Relaxed structures from a DFT study of gaseous SnH3(NiPr2); name: (diisopropylamido)trihydridotin

They can include metastable forms and fragments. An ion may have rearranged or come apart. Learned potentials proposed many of the starting structures.

The neutral form of SnH3(NiPr2) (6 C, 17 H, 1 N and 1 Sn atoms, singlet), relaxed in ωB97X-D3(BJ):
25
pbc="F F F"
Sn -1.543 -0.788 1.241
H -2.841 -1.229 0.233
H -2.122 0.156 2.536
H -0.8 -2.197 1.872
C 2.125 -0.453 0.513
C 1.064 0.639 0.711
C 0.939 1.003 2.189
N -0.244 0.309 0.147
C -0.311 0.25 -1.317
C -1.522 1.032 -1.833
C -0.294 -1.174 -1.892
H 2.298 -0.657 -0.554
H 1.804 -1.394 0.993
H 3.089 -0.154 0.956
H 1.417 1.548 0.184
H 1.897 1.383 2.576
H 0.676 0.123 2.803
H 0.169 1.773 2.341
H 0.594 0.766 -1.687
H -1.493 2.069 -1.468
H -2.461 0.574 -1.48
H -1.552 1.044 -2.935
H -1.216 -1.716 -1.626
H 0.561 -1.75 -1.51
H -0.234 -1.157 -2.993

The cation of SnH3(NiPr2) (6 C, 17 H, 1 N and 1 Sn atoms, charge +1, doublet), relaxed in ωB97X-D3(BJ):
25
pbc="F F F"
Sn -1.655 -0.872 1.299
H -2.74 -1.475 0.162
H -2.237 0.409 2.224
H -0.742 -2.032 2.114
C 2.194 -0.429 0.519
C 1.074 0.617 0.706
C 0.876 0.998 2.167
N -0.136 0.081 0.1
C -0.259 0.177 -1.351
C -1.458 1.08 -1.674
C -0.383 -1.217 -1.976
H 2.372 -0.654 -0.541
H 1.947 -1.362 1.048
H 3.123 -0.024 0.946
H 1.342 1.515 0.12
H 1.796 1.466 2.545
H 0.684 0.116 2.8
H 0.058 1.722 2.293
H 0.659 0.659 -1.725
H -1.349 2.074 -1.216
H -2.405 0.63 -1.337
H -1.52 1.21 -2.765
H -1.326 -1.71 -1.698
H 0.459 -1.864 -1.689
H -0.374 -1.113 -3.071

The anion of SnH3(NiPr2) (6 C, 17 H, 1 N and 1 Sn atoms, charge -1, doublet), relaxed in ωB97X-D3(BJ):
25
pbc="F F F"
Sn -1.437 -1.172 1.366
H -2.761 -1.106 0.223
H -1.939 -0.007 2.572
H -2.097 -2.678 2.272
C 2.184 -0.382 0.446
C 1.098 0.694 0.653
C 1.034 1.084 2.132
N -0.223 0.36 0.155
C -0.284 0.279 -1.297
C -1.53 1.016 -1.812
C -0.244 -1.145 -1.891
H 2.336 -0.597 -0.624
H 1.878 -1.319 0.942
H 3.156 -0.059 0.864
H 1.449 1.599 0.101
H 2.002 1.494 2.473
H 0.793 0.211 2.76
H 0.245 1.834 2.293
H 0.599 0.816 -1.711
H -1.51 2.066 -1.48
H -2.436 0.549 -1.395
H -1.597 0.991 -2.916
H -1.156 -1.7 -1.62
H 0.617 -1.714 -1.509
H -0.18 -1.114 -2.996

The neutral form of SnH2(NiPr2) (6 C, 16 H, 1 N and 1 Sn atoms, doublet), relaxed in ωB97X-D3(BJ):
24
pbc="F F F"
Sn 0.717 2.494 0.008
H 2.323 2.493 -0.631
H 0.766 3.031 1.652
C 0.219 0.038 -2.229
C 0.516 -0.455 -0.809
C 1.971 -0.912 -0.671
N 0.194 0.546 0.213
C -0.912 0.237 1.124
C -2.258 0.056 0.41
C -0.577 -0.962 2.02
H -0.828 0.365 -2.319
H 0.404 -0.756 -2.971
H 0.869 0.891 -2.492
H -0.127 -1.333 -0.631
H 2.156 -1.308 0.339
H 2.215 -1.696 -1.406
H 2.658 -0.065 -0.832
H -1.012 1.112 1.79
H -2.501 0.949 -0.187
H -2.243 -0.814 -0.267
H -3.068 -0.106 1.138
H -1.374 -1.124 2.764
H 0.37 -0.789 2.553
H -0.478 -1.89 1.434

The cation of SnH2(NiPr2) (6 C, 16 H, 1 N and 1 Sn atoms, charge +1, singlet), relaxed in ωB97X-D3(BJ):
24
pbc="F F F"
Sn 1.582 0.938 1.251
H 2.967 0.132 1.731
H 1.24 2.49 1.789
C -1.792 1.221 0.844
C -0.906 0.89 -0.355
C -0.52 2.127 -1.165
N 0.309 0.131 0.055
C 0.44 -1.236 -0.508
C -0.606 -2.171 0.101
C 1.846 -1.789 -0.336
H -1.297 1.934 1.526
H -2.049 0.313 1.411
H -2.727 1.695 0.511
H -1.461 0.208 -1.017
H 0.02 2.861 -0.543
H 0.115 1.855 -2.022
H -1.419 2.631 -1.551
H 0.241 -1.126 -1.589
H -0.55 -3.16 -0.377
H -0.426 -2.298 1.181
H -1.63 -1.793 -0.037
H 2.078 -1.995 0.722
H 1.935 -2.747 -0.869
H 2.609 -1.111 -0.753

The anion of SnH2(NiPr2) (6 C, 16 H, 1 N and 1 Sn atoms, charge -1, singlet), relaxed in ωB97X-D3(BJ):
24
pbc="F F F"
Sn -1.083 -0.607 2.392
H -1.716 -2.237 1.991
H 0.516 -1.296 2.892
C 0.76 1.858 0.845
C -0.245 1.119 -0.061
C -1.542 1.934 -0.171
N -0.535 -0.241 0.36
C 0.154 -1.296 -0.365
C 1.691 -1.218 -0.318
C -0.336 -1.425 -1.821
H 1.698 1.29 0.939
H 0.339 1.973 1.858
H 0.998 2.866 0.454
H 0.203 1.095 -1.075
H -1.351 2.978 -0.485
H -2.224 1.461 -0.896
H -2.051 1.951 0.807
H -0.126 -2.235 0.141
H 2.067 -0.328 -0.853
H 2.027 -1.166 0.73
H 2.152 -2.106 -0.788
H 0.13 -2.289 -2.329
H -0.097 -0.525 -2.413
H -1.43 -1.557 -1.832
